Relaxed surfaces of Zr8C4O3 (C2/m)

Miller indices refer to the conventional cell with roughly a = 9.3 Å, b = 9.4 Å, c = 6.6 Å, beta = 134.8°. A slab's termination, or an adsorbate's site, needn't be the most stable one. Unless it was free, the lattice is the bulk crystal's, which may come from another functional.

A (010) slab (8 C, 6 O and 16 Zr atoms), relaxed in r2SCAN with the first 15 atoms held:
30
Lattice="6.5589 0 0 -0.0261 6.591 0 0 0 22.0838" pbc="T T F"
C 0 0 6.195
O 3.279 0 6.221
C -0.013 3.296 6.181
Zr 1.592 1.623 6.345
Zr 5.023 1.61 6.349
Zr 1.51 4.981 6.349
Zr 4.941 4.968 6.345
Zr 0 0 8.515
Zr -0.013 3.296 8.495
C 1.633 1.648 8.582
O 4.913 1.648 8.582
Zr 3.266 3.296 8.649
O 1.62 4.943 8.582
C 4.9 4.943 8.582
Zr 3.279 0 8.67
C 3.279 0 10.918
Zr 1.655 1.641 10.891
Zr 4.841 1.653 10.908
O -0.013 3.296 10.91
C 3.266 3.296 10.928
Zr 1.691 4.939 10.908
Zr 4.878 4.95 10.891
Zr 0 0 13.128
Zr 3.279 0 13.116
Zr -0.013 3.296 13.085
Zr 3.266 3.296 13.14
O 4.895 1.686 13.22
O 1.638 4.905 13.22
C 1.606 1.657 13.368
C 4.927 4.934 13.368

A (010) slab (8 C, 6 O and 16 Zr atoms), relaxed in r2SCAN with the first 15 atoms held:
30
Lattice="6.5589 0 0 -0.0261 6.591 0 0 0 22.0838" pbc="T T F"
C 1.605 1.655 6.205
C 4.928 4.936 6.205
O 4.896 1.68 6.361
Zr 3.266 3.296 6.439
O 1.636 4.911 6.361
Zr 0 0 6.456
Zr 3.279 0 6.466
Zr -0.013 3.296 6.488
C 3.279 0 8.67
Zr 1.662 1.666 8.67
Zr 4.824 1.664 8.67
O -0.013 3.296 8.67
C 3.266 3.296 8.67
Zr 1.708 4.927 8.67
Zr 4.871 4.925 8.67
Zr 3.279 0 10.906
Zr 3.266 3.296 10.932
Zr 0 0 11.021
O 4.906 1.641 11.009
C 1.633 1.651 11.018
Zr -0.013 3.296 11.016
O 1.627 4.95 11.009
C 4.9 4.94 11.018
Zr 1.587 1.628 13.226
Zr 5.024 1.608 13.218
Zr 1.509 4.983 13.218
Zr 4.946 4.963 13.226
C 0 0 13.356
O 3.279 0 13.353
C -0.013 3.296 13.366

A (010) slab with F added as an adsorbate (8 C, 1 F, 6 O and 16 Zr atoms), relaxed in r2SCAN with the first 15 atoms held:
31
Lattice="6.5589 0 0 -0.0261 6.591 0 0 0 22.0838" pbc="T T F"
C 1.605 1.655 6.205
C 4.928 4.936 6.205
O 4.896 1.68 6.361
Zr 3.266 3.296 6.439
O 1.636 4.911 6.361
Zr 0 0 6.456
Zr 3.279 0 6.466
Zr -0.013 3.296 6.488
C 3.279 0 8.67
Zr 1.662 1.666 8.67
Zr 4.824 1.664 8.67
O -0.013 3.296 8.67
C 3.266 3.296 8.67
Zr 1.708 4.927 8.67
Zr 4.871 4.925 8.67
Zr 3.282 0 10.902
Zr 3.262 3.309 10.947
O 4.905 1.646 10.999
C 1.629 1.652 11.003
Zr -0.011 3.31 11.02
C 4.902 4.939 11.041
O 1.628 4.951 11.046
Zr -0.025 6.571 11.012
O 3.324 0.175 13.213
Zr 1.598 1.62 13.183
Zr 5.057 1.592 13.18
Zr 1.576 4.94 13.322
Zr 4.902 4.944 13.301
C 0 6.544 13.345
C 0.003 3.296 13.372
F 3.16 4.702 14.746

A (010) slab with F added as an adsorbate (8 C, 1 F, 6 O and 16 Zr atoms), relaxed in r2SCAN with the first 15 atoms held:
31
Lattice="6.5589 0 0 -0.0261 6.591 0 0 0 22.0838" pbc="T T F"
C 0 0 6.195
O 3.279 0 6.221
C -0.013 3.296 6.181
Zr 1.592 1.623 6.345
Zr 5.023 1.61 6.349
Zr 1.51 4.981 6.349
Zr 4.941 4.968 6.345
Zr 0 0 8.515
Zr -0.013 3.296 8.495
C 1.633 1.648 8.582
O 4.913 1.648 8.582
Zr 3.266 3.296 8.649
O 1.62 4.943 8.582
C 4.9 4.943 8.582
Zr 3.279 0 8.67
C 3.28 0 10.925
Zr 1.646 1.668 10.891
Zr 4.846 1.668 10.895
C 3.267 3.295 10.935
Zr 1.689 4.923 10.895
Zr 4.888 4.923 10.89
O -0.012 3.295 11.006
Zr 3.282 0 13.098
Zr 3.268 3.296 13.131
Zr -0.024 6.59 13.119
O 4.929 1.693 13.205
O 1.607 4.898 13.206
C 1.614 1.637 13.271
C 4.921 4.954 13.269
Zr -0.012 3.296 13.496
F -0.012 3.297 15.418

A (001) slab (8 C, 6 O and 16 Zr atoms), relaxed in r2SCAN with the first 15 atoms held:
30
Lattice="6.5791 0 0 -0.0343 6.579 0 0 0 22.0689" pbc="T T F"
C 6.544 3.311 6.229
C 3.277 6.561 6.229
C 6.541 6.575 6.209
Zr 1.608 1.616 6.325
Zr 4.998 1.588 6.346
Zr 1.562 5.006 6.346
Zr 4.953 4.978 6.366
Zr 0.044 0.044 8.513
Zr 3.236 0.07 8.587
C 1.644 1.653 8.587
O 4.934 1.653 8.587
Zr 0.053 3.236 8.587
O 1.627 4.942 8.587
O 4.917 4.942 8.587
Zr 3.245 3.261 8.661
C 3.306 0.012 10.9
Zr 1.658 1.667 10.898
Zr 4.92 1.68 10.915
C -0.005 3.306 10.9
C 3.287 3.304 10.919
Zr 1.654 4.928 10.915
Zr 4.924 4.95 10.89
Zr 3.341 3.359 13.105
Zr 6.537 3.361 13.079
Zr 3.326 6.555 13.079
Zr 6.518 6.552 13.111
O 4.91 1.679 13.268
O 1.653 4.918 13.268
C 4.933 4.959 13.34
O 1.669 1.678 13.364

A (001) slab (8 C, 6 O and 16 Zr atoms), relaxed in r2SCAN with the first 15 atoms held:
30
Lattice="6.5791 0 0 -0.0343 6.579 0 0 0 22.0689" pbc="T T F"
O 1.664 1.673 6.202
C 4.935 4.961 6.214
O 4.914 1.676 6.298
O 1.65 4.923 6.298
Zr 3.341 3.359 6.448
Zr 6.537 3.36 6.478
Zr 3.326 6.555 6.478
Zr 6.516 6.55 6.461
Zr 4.901 4.927 8.646
C 3.306 0.016 8.653
Zr 1.676 1.684 8.661
Zr 4.894 1.708 8.653
C -0.001 3.306 8.653
C 3.289 3.306 8.653
Zr 1.683 4.903 8.653
Zr 3.238 0.066 10.944
Zr 0.049 3.238 10.944
Zr 3.236 3.253 10.906
Zr 0.044 0.044 11
C 1.648 1.657 10.984
O 4.932 1.659 10.999
O 1.633 4.94 10.999
O 4.92 4.946 11.038
Zr 1.608 1.616 13.225
Zr 4.999 1.589 13.213
Zr 1.563 5.008 13.213
Zr 4.954 4.98 13.207
C 6.545 3.311 13.324
C 3.277 6.562 13.324
C 6.541 6.575 13.32

A (001) slab with F added as an adsorbate (8 C, 1 F, 6 O and 16 Zr atoms), relaxed in r2SCAN with the first 15 atoms held:
31
Lattice="6.5791 0 0 -0.0343 6.579 0 0 0 22.0689" pbc="T T F"
C 6.544 3.311 6.229
C 3.277 6.561 6.229
C 6.541 6.575 6.209
Zr 1.608 1.616 6.325
Zr 4.998 1.588 6.346
Zr 1.562 5.006 6.346
Zr 4.953 4.978 6.366
Zr 0.044 0.044 8.513
Zr 3.236 0.07 8.587
C 1.644 1.653 8.587
O 4.934 1.653 8.587
Zr 0.053 3.236 8.587
O 1.627 4.942 8.587
O 4.917 4.942 8.587
Zr 3.245 3.261 8.661
C 3.307 0.016 10.941
Zr 1.673 1.682 10.904
Zr 4.903 1.704 10.905
C -0.002 3.307 10.94
C 3.291 3.309 10.913
Zr 1.678 4.913 10.905
Zr 4.909 4.935 10.882
Zr 3.345 3.363 13.102
Zr 6.534 3.366 13.098
Zr 3.33 6.551 13.099
O 1.697 1.708 13.246
O 1.638 4.942 13.249
O 4.936 1.663 13.251
C 4.935 4.962 13.311
Zr 6.495 6.53 13.408
F 0.285 0.256 15.319

A (001) slab with F added as an adsorbate (8 C, 1 F, 6 O and 16 Zr atoms), relaxed in r2SCAN with the first 15 atoms held:
31
Lattice="6.5791 0 0 -0.0343 6.579 0 0 0 22.0689" pbc="T T F"
C 6.544 3.311 6.229
C 3.277 6.561 6.229
C 6.541 6.575 6.209
Zr 1.608 1.616 6.325
Zr 4.998 1.588 6.346
Zr 1.562 5.006 6.346
Zr 4.953 4.978 6.366
Zr 0.044 0.044 8.513
Zr 3.236 0.07 8.587
C 1.644 1.653 8.587
O 4.934 1.653 8.587
Zr 0.053 3.236 8.587
O 1.627 4.942 8.587
O 4.917 4.942 8.587
Zr 3.245 3.261 8.661
C 3.312 0.007 10.913
Zr 1.657 1.674 10.916
Zr 4.921 1.688 10.909
C 3.297 3.304 10.911
Zr 1.664 4.915 10.914
Zr 4.933 4.94 10.897
C 0.001 3.315 10.983
O 4.768 1.685 13.137
Zr 3.338 3.367 13.09
Zr 3.334 6.553 13.063
O 1.875 1.654 13.175
Zr 6.51 3.291 13.204
Zr 6.536 0.028 13.341
O 1.625 4.952 13.296
C 4.965 4.966 13.354
F -0.003 1.615 14.834

A (20-1) slab (8 C, 6 O and 16 Zr atoms), relaxed in r2SCAN with the first 15 atoms held:
30
Lattice="6.5921 0 0 -0.0082 6.5921 0 0 0 22.0443" pbc="T T F"
C 3.276 3.28 6.225
O 6.554 3.287 6.309
O 3.279 6.558 6.309
Zr 1.686 1.689 6.406
Zr 4.867 1.679 6.409
Zr 4.844 4.85 6.426
Zr 1.673 4.87 6.409
Zr 3.21 0.038 8.621
C 1.622 1.624 8.621
C 4.918 1.624 8.621
Zr 0.034 3.21 8.621
Zr 3.263 3.267 8.588
C 1.618 4.92 8.621
O 4.914 4.92 8.621
Zr 6.565 6.573 8.654
Zr 1.561 1.563 10.886
Zr 4.953 1.58 10.919
Zr 1.574 4.955 10.919
Zr 4.953 4.959 10.943
O 6.575 3.253 10.962
O 3.245 6.579 10.962
C 6.556 6.564 10.962
O 1.622 1.624 13.214
Zr 3.269 3.273 13.175
Zr 6.488 3.331 13.169
Zr 3.323 6.492 13.169
Zr 6.544 6.552 13.189
C 4.895 1.627 13.307
C 1.621 4.897 13.307
C 4.901 4.907 13.303

A (20-1) slab (8 C, 6 O and 16 Zr atoms), relaxed in r2SCAN with the first 15 atoms held:
30
Lattice="6.5921 0 0 -0.0082 6.5921 0 0 0 22.0443" pbc="T T F"
C 4.897 1.628 6.226
C 1.622 4.899 6.226
C 4.903 4.909 6.213
O 1.623 1.625 6.316
Zr 3.267 3.271 6.347
Zr 6.489 3.331 6.373
Zr 3.323 6.494 6.373
Zr 6.547 6.555 6.35
Zr 4.957 1.569 8.603
O 6.556 3.264 8.603
Zr 1.562 4.959 8.603
Zr 4.958 4.964 8.552
O 3.256 6.56 8.603
C 6.552 6.56 8.603
Zr 1.562 1.564 8.654
Zr 3.216 0.022 10.906
C 1.619 1.621 10.931
C 4.911 1.616 10.937
Zr 0.018 3.217 10.906
Zr 3.256 3.26 10.913
C 1.61 4.913 10.937
O 4.912 4.918 10.936
Zr 6.571 6.579 10.867
Zr 1.683 1.686 13.13
Zr 4.863 1.677 13.129
Zr 4.838 4.844 13.112
Zr 1.67 4.865 13.129
O 6.548 3.286 13.225
O 3.278 6.552 13.225
C 3.272 3.276 13.297

A (20-1) slab with F added as an adsorbate (8 C, 1 F, 6 O and 16 Zr atoms), relaxed in r2SCAN with the first 15 atoms held:
31
Lattice="6.5921 0 0 -0.0082 6.5921 0 0 0 22.0443" pbc="T T F"
C 4.897 1.628 6.226
C 1.622 4.899 6.226
C 4.903 4.909 6.213
O 1.623 1.625 6.316
Zr 3.267 3.271 6.347
Zr 6.489 3.331 6.373
Zr 3.323 6.494 6.373
Zr 6.547 6.555 6.35
Zr 4.957 1.569 8.603
O 6.556 3.264 8.603
Zr 1.562 4.959 8.603
Zr 4.958 4.964 8.552
O 3.256 6.56 8.603
C 6.552 6.56 8.603
Zr 1.562 1.564 8.654
Zr 3.226 0.021 10.892
C 1.624 1.626 10.922
C 4.912 1.624 10.938
Zr 0.017 3.226 10.893
Zr 3.266 3.27 10.888
C 1.618 4.914 10.938
Zr 6.566 6.574 10.895
O 4.916 4.922 10.991
Zr 1.694 1.696 13.1
Zr 4.862 1.688 13.108
Zr 1.682 4.865 13.108
C 3.277 3.281 13.24
O 6.559 3.293 13.208
O 3.285 6.563 13.207
Zr 4.847 4.853 13.322
F 5.134 5.141 15.226

A (20-1) slab with F added as an adsorbate (8 C, 1 F, 6 O and 16 Zr atoms), relaxed in r2SCAN with the first 15 atoms held:
31
Lattice="6.5921 0 0 -0.0082 6.5921 0 0 0 22.0443" pbc="T T F"
C 4.897 1.628 6.226
C 1.622 4.899 6.226
C 4.903 4.909 6.213
O 1.623 1.625 6.316
Zr 3.267 3.271 6.347
Zr 6.489 3.331 6.373
Zr 3.323 6.494 6.373
Zr 6.547 6.555 6.35
Zr 4.957 1.569 8.603
O 6.556 3.264 8.603
Zr 1.562 4.959 8.603
Zr 4.958 4.964 8.552
O 3.256 6.56 8.603
C 6.552 6.56 8.603
Zr 1.562 1.564 8.654
Zr 3.223 0.021 10.908
C 1.624 1.628 10.915
C 4.909 1.63 10.927
Zr 0.024 3.218 10.883
Zr 3.254 3.279 10.905
Zr 6.574 6.577 10.896
C 1.614 4.918 10.962
O 4.903 4.919 10.993
Zr 1.708 1.7 13.087
Zr 4.872 1.7 13.084
O 6.566 3.198 13.131
Zr 1.599 4.872 13.184
Zr 4.908 4.886 13.212
C 3.284 3.331 13.268
O 3.301 6.573 13.262
F 6.318 5.161 14.739
